Relaxed structures from a DFT study of an ordered monolayer of the phosphonic acid C11H25O3P (R-PO(OH)2 → RPO3H* + ½ H2, R = undecyl) on bare Ru(0001)

They can include metastable forms, forms that only their symmetry keeps from distorting, and reference structures, such as a clean host or a free molecule. Many lattices were held, and may come from another functional. Learned potentials proposed many of the starting structures, and made any amorphous part.

A slab (22 C, 48 H, 6 O, 2 P and 28 Ru atoms), relaxed in rev-vdW-DF2 with the first 14 atoms held:
106
Lattice="-9.4395 2.3357 0 0 -4.6713 0 0 0 42" pbc="T T F"
Ru -5.394 -3.114 1
Ru -2.697 -3.114 1
Ru 0 -3.114 1
Ru -6.742 -0.779 1
Ru -4.045 -0.779 1
Ru -1.349 -0.779 1
Ru -8.091 1.557 1
Ru -1.349 -3.893 3.126
Ru -8.091 -1.557 3.126
Ru -5.394 -1.557 3.126
Ru -2.697 -1.557 3.126
Ru 0 -1.557 3.126
Ru -6.742 0.779 3.126
Ru -4.045 0.779 3.126
Ru -5.395 -3.116 5.265
Ru -2.687 -3.114 5.282
Ru -0.002 -3.116 5.287
Ru -6.743 -0.78 5.269
Ru -4.043 -0.783 5.273
Ru -1.341 -0.775 5.294
Ru -8.088 1.555 5.276
Ru -8.067 -1.564 7.339
Ru -5.426 -1.562 7.327
Ru -2.692 -1.554 7.329
Ru -9.413 0.77 7.341
Ru -6.738 0.778 7.288
Ru -4.053 0.779 7.306
Ru -1.345 -3.892 7.357
O -4.02 0.728 9.445
O -5.487 -1.416 9.478
O -1.314 -3.771 9.553
O -2.932 -1.579 9.63
O -9.191 0.643 9.555
H -3.144 -2.576 9.707
O -8.221 -1.682 9.692
H -8.483 1.998 9.759
P -4.25 -0.689 9.975
P -0.056 -3.101 10.077
H -5.562 1.253 11.498
C -4.321 -0.512 11.758
C -0.068 -3.038 11.893
H -1.311 -1.268 11.97
H -6.447 -0.194 11.977
H -3.37 -0.041 12.063
H -4.367 -1.504 12.239
H -8.542 -0.251 12.184
C -5.512 0.367 12.159
H -0.058 -4.078 12.27
H -2.183 -2.763 12.291
C -1.231 -2.237 12.496
H -6.567 -2.043 13.39
C -5.421 0.806 13.615
H -4.449 -3.357 13.779
H -7.522 1.232 13.894
C -6.548 -2.935 14.047
C -1.078 -1.998 14.005
H -2.264 -0.193 14.035
H -0.11 -1.495 14.194
H -5.401 -0.082 14.276
H -3.175 -1.648 14.437
H -1.021 -2.968 14.537
C -2.202 -1.144 14.599
H -7.553 -0.669 15.343
C -6.418 -2.506 15.505
H -5.437 -2.012 15.653
H -8.509 -2.072 15.821
H -3.204 -3.664 16.002
C -7.531 -1.577 15.976
C -2.048 -0.819 16.087
H -6.394 1.266 16.15
H -1.072 -0.323 16.257
H -4.144 -0.414 16.456
C -3.167 0.084 16.614
H -2.014 -1.756 16.676
H -8.528 0.659 17.308
C -7.392 -1.177 17.443
H -6.413 -0.683 17.596
H -0.046 -3.09 17.746
C -8.511 -0.26 17.926
H -4.177 -2.374 17.961
H -7.365 -2.089 18.071
C -3.032 0.464 18.089
H -2.057 -3.709 18.254
H -5.13 0.885 18.414
C -4.154 -3.291 18.581
H -3.007 -0.453 18.708
H -0.101 -0.384 19.247
C -8.404 0.12 19.402
H -1.065 -1.803 19.648
H -7.432 0.617 19.585
C -0.102 -1.304 19.862
H -5.201 -1.091 19.918
H -8.394 -0.797 20.022
C -4.035 -2.906 20.057
H -3.067 -2.395 20.23
H -6.137 -2.515 20.367
C -5.172 -2.005 20.54
H -4.004 0.849 20.676
C -0.032 -0.94 21.343
H -0.863 -0.278 21.638
H -8.529 1.916 21.584
H -0.082 -1.842 21.975
C -5.054 -1.626 22.015
H -4.103 -1.103 22.217
H -5.875 -0.963 22.331
H -5.079 -2.522 22.658

A slab (22 C, 48 H, 6 O, 2 P and 28 Ru atoms), relaxed in rev-vdW-DF2 with the first 14 atoms held:
106
Lattice="-9.4395 2.3357 0 0 -4.6713 0 0 0 42" pbc="T T F"
Ru -5.394 -3.114 1
Ru -2.697 -3.114 1
Ru 0 -3.114 1
Ru -6.742 -0.779 1
Ru -4.045 -0.779 1
Ru -1.349 -0.779 1
Ru -8.091 1.557 1
Ru -1.349 -3.893 3.126
Ru -8.091 -1.557 3.126
Ru -5.394 -1.557 3.126
Ru -2.697 -1.557 3.126
Ru 0 -1.557 3.126
Ru -6.742 0.779 3.126
Ru -4.045 0.779 3.126
Ru -5.389 -3.114 5.288
Ru -2.696 -3.119 5.285
Ru -9.437 -0.775 5.266
Ru -6.732 -0.784 5.281
Ru -4.046 -0.782 5.287
Ru -1.344 -0.781 5.271
Ru -8.092 1.554 5.269
Ru -1.316 -3.897 7.331
Ru -8.108 -1.551 7.325
Ru -5.39 -1.566 7.349
Ru -2.682 -1.564 7.331
Ru -0.003 -1.559 7.289
Ru -6.765 0.778 7.32
Ru -4.044 0.768 7.339
O -1.235 -4.033 9.474
O -5.427 -1.698 9.522
O -2.701 -1.5 9.515
O -6.993 0.887 9.494
H -3.571 -2.876 9.743
O -7.957 -1.454 9.663
H -7.68 -0.464 9.721
O -3.788 0.799 9.684
P -6.685 -2.381 10.028
P -2.457 -0.078 10.021
C -6.626 -2.523 11.825
C -2.309 -0.14 11.823
H -8.24 0.683 11.813
H -5.729 -3.138 12.025
H -1.37 -0.695 12.005
H -3.709 -1.771 12.06
H -2.143 -3.779 12.185
H -6.429 -1.525 12.253
H -8.682 -2.421 12.502
H -4.381 -0.191 12.458
C -7.868 1.503 12.456
C -3.471 -0.813 12.556
H -6.774 0.186 13.765
H -9.275 -0.39 13.878
C -7.571 0.952 13.851
C -3.157 -1.067 14.032
H -2.262 -1.716 14.097
H -4.636 -2.627 14.256
H -2.878 -0.113 14.524
H -7.147 1.752 14.485
C -8.781 0.339 14.554
C -4.303 -1.723 14.801
H -0.089 -1.205 14.752
H -5.174 -1.038 14.82
H -7.711 -1.185 15.65
C -8.411 -0.355 15.865
H -0.773 -3.889 15.994
H -3.108 -2.854 16.201
C -3.933 -2.117 16.232
H -5.565 1.15 16.43
H -7.849 0.353 16.505
C -0.168 -3.228 16.648
H -3.533 -1.233 16.769
H -0.83 -2.385 16.928
C -5.105 -2.703 17.02
H -5.891 -1.932 17.138
H -8.58 -2.53 17.622
C -9.203 -1.66 17.907
H -1.615 -0.424 18.117
H -3.98 0.605 18.264
C -4.712 -3.246 18.393
H -8.553 -1.016 18.532
H -6.476 0.192 18.596
C -0.949 0.2 18.745
H -4.185 -2.458 18.966
H -1.554 -3.596 19.052
C -5.903 0.919 19.206
H -6.595 -2.911 19.406
H -9.388 0.858 19.679
C -0.539 -0.593 19.986
H -2.401 -1.663 20.216
H -4.857 -0.615 20.316
C -5.51 0.255 20.526
H -9.298 -2.313 20.606
H -7.337 -0.876 20.737
C -1.725 -1.045 20.838
H -2.315 -0.159 21.138
H -4.895 0.956 21.125
C -6.711 -0.203 21.354
H -7.346 0.671 21.59
H -0.729 -2.729 21.805
C -1.307 -1.831 22.08
H -5.707 -1.813 22.431
C -6.311 -0.915 22.645
H -2.179 -2.159 22.667
H -0.671 -1.218 22.74
H -7.193 -1.234 23.223
H -5.709 -0.256 23.291

A slab (22 C, 48 H, 6 O, 2 P and 28 Ru atoms), relaxed in rev-vdW-DF2 with the first 14 atoms held:
106
Lattice="-9.4395 2.3357 0 0 -4.6713 0 0 0 42" pbc="T T F"
Ru -5.394 -3.114 1
Ru -2.697 -3.114 1
Ru 0 -3.114 1
Ru -6.742 -0.779 1
Ru -4.045 -0.779 1
Ru -1.349 -0.779 1
Ru -8.091 1.557 1
Ru -1.349 -3.893 3.126
Ru -8.091 -1.557 3.126
Ru -5.394 -1.557 3.126
Ru -2.697 -1.557 3.126
Ru 0 -1.557 3.126
Ru -6.742 0.779 3.126
Ru -4.045 0.779 3.126
Ru -5.399 -3.118 5.281
Ru -2.693 -3.114 5.266
Ru -9.432 -0.783 5.28
Ru -6.742 -0.777 5.292
Ru -4.042 -0.782 5.266
Ru -1.349 -0.78 5.266
Ru -8.088 1.558 5.291
Ru -1.378 -3.899 7.332
Ru -5.366 -1.563 7.323
Ru -2.694 -1.557 7.281
Ru -0.027 -1.56 7.319
Ru -4.012 0.77 7.328
Ru -8.088 -1.552 7.353
Ru -6.743 0.785 7.357
O -5.095 -1.671 9.494
O -0.297 -1.664 9.471
O -8.151 -1.415 9.5
O -6.676 0.919 9.529
O -4.14 0.67 9.646
O -1.236 -3.99 9.722
H -4.422 -0.319 9.71
H -0.948 -0.307 9.757
P -5.42 -3.073 10.027
P -9.387 -0.717 10.028
C -5.408 -2.96 11.831
H -3.838 -1.46 11.834
C -9.256 -0.484 11.809
H -8.404 0.213 11.899
H -6.27 -2.321 12.089
H -0.715 -2.27 12.142
H -8.287 -2.381 12.158
H -5.61 0.706 12.246
H -3.285 -3.077 12.282
C -4.118 -2.362 12.411
C -9 -1.718 12.675
H -0.492 0.036 12.802
C -4.279 -1.979 13.884
H -7.568 -0.634 13.855
H -2.756 -0.443 13.857
C -8.438 -1.298 14.033
H -5.143 -1.291 13.979
H -4.542 -2.877 14.48
H -2.188 -2.007 14.465
C -3.047 -1.306 14.49
H -7.246 1.613 14.453
H -9.183 -0.666 14.556
C -7.996 -2.424 14.964
H -8.852 1.587 15.196
H -1.699 -4.016 15.888
C -3.278 -0.823 15.923
H -4.126 -0.11 15.931
H -6.556 -1.197 15.999
C -7.402 -1.863 16.255
H -3.597 -1.678 16.552
H -1.226 -0.89 16.605
C -2.055 -0.157 16.552
H -8.154 -1.214 16.743
H -6.166 1.107 16.787
C -6.921 -2.906 17.261
H -7.763 1.102 17.546
H -3.123 -3.507 17.894
H -0.69 -2.832 17.9
C -2.312 0.411 17.948
H -5.48 -1.611 18.216
C -6.327 -2.261 18.513
H -0.265 -4.385 18.632
C -1.071 -3.626 18.574
H -2.689 -0.393 18.611
H -7.079 -1.581 18.958
H -5.099 0.74 19.14
C -5.854 1.42 19.576
H -2.087 -2.252 19.905
H -9.067 0.662 19.878
H -6.699 0.776 19.884
C -1.303 -3.032 19.963
H -4.433 -1.902 20.494
H -1.703 -3.814 20.638
C -0.034 -2.434 20.573
H -8.702 -0.889 20.645
C -5.268 -2.561 20.807
H -6.03 -1.886 21.246
H -4.021 0.463 21.434
C -0.253 -1.806 21.949
H -1.004 -1 21.902
C -4.772 1.143 21.88
H -5.609 0.496 22.203
H -8.761 0.963 22.348
H -0.613 -2.553 22.675
H -3.321 -2.181 22.793
C -4.17 -2.817 23.091
H -4.915 -2.167 23.578
H -3.807 -3.532 23.845

A slab (22 C, 48 H, 6 O, 2 P and 28 Ru atoms), relaxed in rev-vdW-DF2 with the first 14 atoms held:
106
Lattice="-9.4395 2.3357 0 0 -4.6713 0 0 0 42" pbc="T T F"
Ru -5.394 -3.114 1
Ru -2.697 -3.114 1
Ru 0 -3.114 1
Ru -6.742 -0.779 1
Ru -4.045 -0.779 1
Ru -1.349 -0.779 1
Ru -8.091 1.557 1
Ru -1.349 -3.893 3.126
Ru -8.091 -1.557 3.126
Ru -5.394 -1.557 3.126
Ru -2.697 -1.557 3.126
Ru 0 -1.557 3.126
Ru -6.742 0.779 3.126
Ru -4.045 0.779 3.126
Ru -5.394 -3.115 5.273
Ru -2.692 -3.118 5.289
Ru -0.006 -3.117 5.277
Ru -6.736 -0.775 5.266
Ru -4.043 -0.78 5.286
Ru -1.345 -0.779 5.288
Ru -8.088 1.548 5.265
Ru -8.066 -1.581 7.308
Ru -5.419 -1.55 7.344
Ru -2.696 -1.556 7.333
Ru -9.415 0.769 7.333
Ru -6.735 0.777 7.287
Ru -4.06 0.786 7.332
Ru -1.335 -3.902 7.351
O -1.177 -3.881 9.512
O -9.253 0.663 9.466
O -4.026 0.908 9.509
O -8.085 -1.619 9.551
O -5.495 -1.628 9.635
O -2.937 -1.461 9.633
H -3.135 -0.464 9.718
H -7.13 -1.421 9.812
P -9.403 -0.759 9.98
P -4.221 -2.356 10.066
C -9.383 -0.697 11.787
H -7.985 0.956 11.797
C -4.082 -2.525 11.86
H -3.306 -3.301 11.981
H -0.866 -2.487 12.062
H -0.04 -4.062 12.176
H -5.028 -2.963 12.225
H -2.862 -0.761 12.173
H -7.253 -0.598 12.225
C -8.159 0.024 12.368
C -3.684 -1.297 12.683
H -4.53 -0.592 12.758
H -6.958 -2.651 13.867
C -8.338 0.353 13.851
H -2.377 -2.441 13.95
H -9.257 0.961 13.971
C -3.215 -1.728 14.075
H -8.518 -0.579 14.424
H -6.243 0.489 14.398
H -2.007 0.026 14.474
C -7.16 1.109 14.466
H -4.021 -2.301 14.572
C -2.758 -0.6 14.996
H -3.608 0.071 15.226
H -6.011 -1.504 15.929
C -7.401 1.509 15.923
H -8.321 -2.548 15.982
H -1.291 -1.783 16.047
C -2.156 -1.138 16.294
H -5.328 -3.025 16.523
H -7.606 0.6 16.523
C -6.239 -2.394 16.55
H -1.008 -4.04 16.795
H -2.892 -1.803 16.786
C -1.713 -0.067 17.288
H -2.587 0.547 17.583
C -6.502 -1.949 17.989
H -7.403 -1.304 18.015
H -5.076 -0.32 17.982
H -0.162 -1.238 18.233
C -1.059 -0.66 18.534
H -6.745 -2.834 18.61
H -4.425 -1.85 18.581
C -5.322 -1.201 18.61
H -1.749 -1.396 18.991
H -9.413 -1.221 19.133
C -0.663 -4.295 19.584
H -1.56 -3.723 19.89
C -5.558 -0.747 20.05
H -4.083 0.832 20.031
H -6.437 -0.072 20.088
H -8.537 1.548 20.516
H -3.474 -0.722 20.613
H -5.824 -1.623 20.673
C -4.346 -0.042 20.659
C -0.012 -0.24 20.82
H -0.69 -1.002 21.25
H -8.421 -0.79 21.464
C -9.09 -1.555 21.898
C -4.569 0.407 22.102
H -0.566 -3.353 22.208
H -5.415 1.111 22.172
H -3.681 -3.758 22.513
H -7.5 -2.714 22.838
H -4.799 -0.451 22.754
C -8.427 -2.186 23.12
H -9.092 1.747 23.598
H -8.164 -1.431 23.877

A slab (11 C, 24 H, 3 O, 1 P and 16 Ru atoms), relaxed in rev-vdW-DF2 with the first 8 atoms held:
55
Lattice="-5.394 0 0 0 -4.6713 0 0 0 42" pbc="T T F"
Ru -2.697 -3.114 1
Ru 0 -3.114 1
Ru -4.045 -0.779 1
Ru -1.349 -0.779 1
Ru -4.045 -3.893 3.126
Ru -1.349 -3.893 3.126
Ru -2.697 -1.557 3.126
Ru 0 -1.557 3.126
Ru -2.692 -3.117 5.27
Ru -0.002 -3.121 5.271
Ru -4.048 -0.791 5.274
Ru -1.349 -0.781 5.272
Ru -4.035 -3.905 7.322
Ru -1.349 -3.896 7.295
Ru -2.679 -1.564 7.341
Ru -0.03 -1.564 7.343
O -3.868 -3.99 9.504
O -0.072 -1.376 9.496
O -2.922 -1.644 9.733
H -3.194 -2.635 9.775
P -4.211 -0.716 10.043
H -0.512 -3.711 11.492
C -4.367 -0.546 11.831
H -1.121 -0.589 12.082
H -3.502 -4.619 12.168
C -0.299 -4.531 12.206
H -4.283 -1.541 12.303
H -2.024 -2.727 13.283
C -0.284 -3.967 13.627
H -4.913 -3.169 13.692
H -2.367 -4.24 14.141
C -1.638 -3.41 14.068
H -5.352 -0.078 14.341
H -3.42 -1.561 15.08
H -0.901 -1.802 15.314
C -1.588 -2.665 15.402
C -2.958 -2.179 15.876
H -3.63 -3.05 16.01
H -1.145 -3.323 16.175
H -4.761 -0.305 16.853
H -2.252 -0.491 17.031
C -2.907 -1.371 17.172
C -4.285 -0.911 17.649
H -4.939 -1.795 17.784
H -2.428 -1.979 17.966
H -0.719 -3.727 18.6
H -3.609 -3.883 18.812
C -4.256 -0.102 18.945
C -0.251 -4.327 19.404
H -0.895 -0.545 19.529
H -3.779 -0.703 19.745
H -4.986 -2.626 20.602
C -0.23 -3.52 20.701
H -1.239 -3.183 20.986
H -5.225 -4.121 21.534

A slab (11 C, 24 H, 3 O, 1 P and 16 Ru atoms), relaxed in rev-vdW-DF2 with the first 8 atoms held:
55
Lattice="2.697 4.6713 0 -2.697 4.6713 0 0 0 42" pbc="T T F"
Ru 0 1.557 1
Ru -1.348 3.893 1
Ru 1.348 3.893 1
Ru 0 6.228 1
Ru 0 3.114 3.126
Ru -1.349 5.45 3.126
Ru 1.348 5.45 3.126
Ru 0 7.786 3.126
Ru -0.002 1.548 5.27
Ru -1.348 3.894 5.276
Ru 1.352 3.895 5.283
Ru -0.002 6.235 5.274
Ru 0.011 3.093 7.319
Ru -1.35 5.456 7.289
Ru 1.327 5.457 7.331
Ru 0.001 7.799 7.354
O 1.154 5.411 9.468
O 0.151 3.027 9.628
O -0.029 7.962 9.606
H -0.792 3.264 9.86
P 1.397 4.022 10.034
H -0.523 5.321 11.571
C 1.315 4.189 11.83
H 2.071 4.957 12.073
H 1.637 3.249 12.309
C -0.073 4.639 12.319
H -0.744 3.761 12.388
H 0.726 1.583 13.438
H 0.595 6.282 13.542
C -0.011 5.363 13.666
C -1.386 5.734 14.222
H 0.531 4.743 14.405
H -1.953 4.81 14.455
H -0.603 2.788 15.23
H -0.766 7.551 15.21
C -1.317 6.623 15.462
C 0.008 2.319 16.026
H -0.717 6.123 16.246
H -0.533 1.394 16.311
H 0.602 4.189 16.934
H -1.922 4.054 17.014
C 0.078 3.258 17.23
C -1.292 3.609 17.809
H 0.706 2.799 18.018
H 0.889 7.349 18.116
H -0.716 5.499 18.699
H 2.166 5.357 18.77
C -1.231 4.564 19.001
C 0.088 0.235 19.568
H -0.606 4.12 19.799
H 2.271 3.97 19.856
H 0.662 2.118 20.509
C 0.149 1.177 20.769
H 1.839 6.106 21.135
H -1.994 5.39 21.605

A slab (11 C, 24 H, 3 O, 1 P and 16 Ru atoms), relaxed in rev-vdW-DF2 with the first 8 atoms held:
55
Lattice="-5.394 0 0 0 -4.6713 0 0 0 42" pbc="T T F"
Ru -2.697 -3.114 1
Ru 0 -3.114 1
Ru -4.045 -0.779 1
Ru -1.349 -0.779 1
Ru -4.045 -3.893 3.126
Ru -1.349 -3.893 3.126
Ru -2.697 -1.557 3.126
Ru 0 -1.557 3.126
Ru -2.702 -3.13 5.276
Ru 0 -3.116 5.273
Ru -4.043 -0.788 5.27
Ru -1.344 -0.784 5.26
Ru -1.323 -3.903 7.304
Ru -2.663 -1.561 7.333
Ru -0.007 -1.56 7.308
Ru -4.065 -3.903 7.363
O -2.334 -1.229 9.398
O -4.124 -4.017 9.539
H -4.37 -2.555 10.222
P -3.433 -0.55 10.228
O -4.52 -1.637 10.638
H -2.022 -3.759 11.36
C -2.684 -4.568 11.726
H -1.259 -1.52 11.852
H -3.472 -4.085 12.332
C -1.873 -0.912 12.538
H -0.293 -4.185 12.969
H -2.556 -1.6 13.071
C -0.946 -0.211 13.531
H -4.901 -1.818 13.648
H -1.539 -4.247 14.218
C -0.078 -1.171 14.343
H -3.85 -4.452 14.689
H -0.725 -1.85 14.931
C -4.509 -0.445 15.282
H -3.073 -2.058 15.472
H -5.084 -4.444 15.949
C -3.649 -1.38 16.132
H -2.027 -4.656 16.449
H -4.306 -2.035 16.736
C -2.69 -0.631 17.056
H -1.26 -2.24 17.3
H -3.269 -4.61 17.699
C -1.838 -1.543 17.938
H -0.217 -0.139 18.233
H -2.5 -2.181 18.556
C -0.882 -0.775 18.85
H -4.841 -2.371 19.114
H -1.462 -0.075 19.482
C -0.031 -1.675 19.746
H -3.807 -0.247 20.07
H -0.697 -2.312 20.358
C -4.483 -0.89 20.658
H -3.859 -1.558 21.273
H -5.049 -0.235 21.341

A slab (11 C, 24 H, 3 O, 1 P and 20 Ru atoms), relaxed in rev-vdW-DF2 with the first 10 atoms held:
59
Lattice="-6.7425 -2.3357 0 0 -4.6713 0 0 0 42" pbc="T T F"
Ru -4.045 -5.45 1
Ru -5.394 -3.114 1
Ru -2.697 -3.114 1
Ru 0 -3.114 1
Ru -1.349 -0.779 1
Ru -5.394 -6.228 3.126
Ru -4.045 -3.893 3.126
Ru -1.349 -3.893 3.126
Ru -2.697 -1.557 3.126
Ru 0 -1.557 3.126
Ru -6.739 -5.454 5.275
Ru -4.045 -5.455 5.28
Ru -5.389 -3.122 5.278
Ru -2.694 -3.121 5.271
Ru -1.35 -0.785 5.27
Ru -5.404 -6.241 7.332
Ru -1.371 -3.895 7.307
Ru -2.662 -1.558 7.311
Ru -3.996 -3.899 7.368
Ru -0.041 -1.567 7.356
O -5.576 -6.326 9.495
O -3.974 -3.702 9.551
O -6.528 -3.984 9.706
H -6.254 -4.975 9.76
P -5.248 -3.047 10.06
H -3.942 -5.813 11.66
C -5.258 -2.875 11.849
H -2.367 -3.062 11.931
H -6.267 -2.487 12.079
H -5.19 -3.877 12.305
C -4.169 -1.935 12.396
C -2.872 -2.63 12.816
H -1.619 -0.865 12.854
H -4.582 -6.098 13.286
H -0.092 -2.777 13.412
H -3.118 -3.476 13.488
C -1.943 -1.661 13.551
C -0.724 -2.315 14.197
H -2.524 -1.149 14.344
H -6.336 -2.811 14.394
H -1.057 -3.148 14.846
H -4.767 -4.745 14.856
C -6.633 -3.669 15.025
C -5.386 -4.289 15.653
H -4.22 -2.469 15.754
H -0.528 -0.91 15.825
H -2.687 -4.412 16.247
H -5.683 -5.119 16.32
C -4.526 -3.292 16.429
C -3.28 -3.926 17.047
H -2.093 -2.123 17.101
H -5.132 -2.822 17.228
H -0.523 -4.04 17.61
H -3.584 -4.738 17.735
C -2.391 -2.932 17.794
C -1.142 -3.575 18.395
H -2.981 -2.446 18.593
H -0.516 -2.837 18.92
H -1.408 -4.365 19.117

A slab (11 C, 24 H, 3 O, 1 P and 20 Ru atoms), relaxed in rev-vdW-DF2 with the first 10 atoms held:
59
Lattice="-6.7425 -2.3357 0 0 -4.6713 0 0 0 42" pbc="T T F"
Ru -4.045 -5.45 1
Ru -5.394 -3.114 1
Ru -2.697 -3.114 1
Ru 0 -3.114 1
Ru -1.349 -0.779 1
Ru -5.394 -6.228 3.126
Ru -4.045 -3.893 3.126
Ru -1.349 -3.893 3.126
Ru -2.697 -1.557 3.126
Ru 0 -1.557 3.126
Ru -6.738 -5.455 5.266
Ru -4.047 -5.45 5.275
Ru -5.388 -3.113 5.282
Ru -2.703 -3.121 5.276
Ru -1.351 -0.784 5.269
Ru -5.432 -6.228 7.324
Ru -6.735 -3.882 7.321
Ru -1.291 -3.895 7.31
Ru -2.667 -1.555 7.337
Ru -4.067 -3.895 7.385
O -2.34 -1.263 9.377
O -4.067 -3.994 9.571
P -3.365 -5.194 10.253
H -4.338 -2.491 10.329
O -4.443 -1.581 10.763
H -1.882 -3.698 11.226
H -1.036 -1.499 11.524
C -2.456 -4.539 11.66
C -1.496 -0.874 12.312
H -6.554 -6.539 12.391
H -3.163 -4.101 12.387
H -5.782 -4.212 12.989
H -2.06 -1.557 12.974
C -0.377 -0.178 13.09
H -4.382 -2.269 13.681
C -6.157 -3.499 13.751
H -0.809 -4.178 13.857
C -4.971 -2.822 14.439
H -3.713 -4.59 14.497
H -6.708 -4.113 14.491
H -2.262 -2.613 15.09
H -5.344 -2.056 15.147
C -4.067 -3.801 15.189
H -1.629 -4.916 15.933
C -2.864 -3.137 15.859
H -4.665 -4.329 15.957
H -0.162 -2.936 16.479
C -1.968 -4.116 16.62
H -3.219 -2.35 16.552
C -0.752 -3.45 17.263
H -6.25 -2.881 17.32
H -2.563 -4.624 17.404
H -4.751 -5.591 17.881
C -6.587 -6.761 18.014
H -1.092 -2.655 17.954
C -5.373 -6.083 18.648
H -0.434 -0.268 18.797
H -4.735 -2.134 19.182
H -5.681 -5.307 19.369

A slab (11 C, 24 H, 3 O, 1 P and 20 Ru atoms), relaxed in rev-vdW-DF2 with the first 10 atoms held:
59
Lattice="-6.7425 -2.3357 0 0 -4.6713 0 0 0 42" pbc="T T F"
Ru -4.045 -5.45 1
Ru -5.394 -3.114 1
Ru -2.697 -3.114 1
Ru 0 -3.114 1
Ru -1.349 -0.779 1
Ru -5.394 -6.228 3.126
Ru -4.045 -3.893 3.126
Ru -1.349 -3.893 3.126
Ru -2.697 -1.557 3.126
Ru 0 -1.557 3.126
Ru -4.04 -5.459 5.284
Ru -5.392 -3.122 5.275
Ru -2.695 -3.119 5.278
Ru -0.004 -3.119 5.268
Ru -1.345 -0.781 5.269
Ru -4.056 -3.902 7.333
Ru -1.321 -3.904 7.312
Ru -0.023 -1.556 7.306
Ru -5.437 -6.235 7.352
Ru -2.653 -1.572 7.368
O -4.228 -3.807 9.494
O -2.636 -1.751 9.551
O -5.193 -6.151 9.696
H -4.92 -5.16 9.753
P -3.909 -2.412 10.057
H -2.604 -4.308 11.659
C -3.924 -2.577 11.846
H -1.044 -2.374 11.943
H -4.935 -2.96 12.076
H -3.854 -1.574 12.299
C -2.837 -3.518 12.397
C -1.546 -2.817 12.825
H -0.277 -4.571 12.852
H -3.253 -4.031 13.283
H -5.509 -4.986 13.427
H -1.8 -1.977 13.501
C -0.61 -3.782 13.554
C -6.139 -5.458 14.207
H -1.187 -4.305 14.343
H -4.985 -2.612 14.387
H -3.454 -5.324 14.902
H -6.48 -4.633 14.861
C -5.301 -6.441 15.029
C -4.069 -5.815 15.681
H -2.874 -2.946 15.742
H -5.941 -2.216 15.814
H -1.376 -0.988 16.291
H -4.386 -5.008 16.368
C -3.196 -2.145 16.436
H -0.744 -3.289 17.088
C -1.964 -1.506 17.075
H -3.797 -2.645 17.221
H -5.96 -3.684 17.656
H -2.284 -5.389 17.783
C -1.06 -2.504 17.799
C -6.57 -4.188 18.424
H -1.645 -3.022 18.583
H -5.928 -4.929 18.927
H -0.112 -1.093 19.171
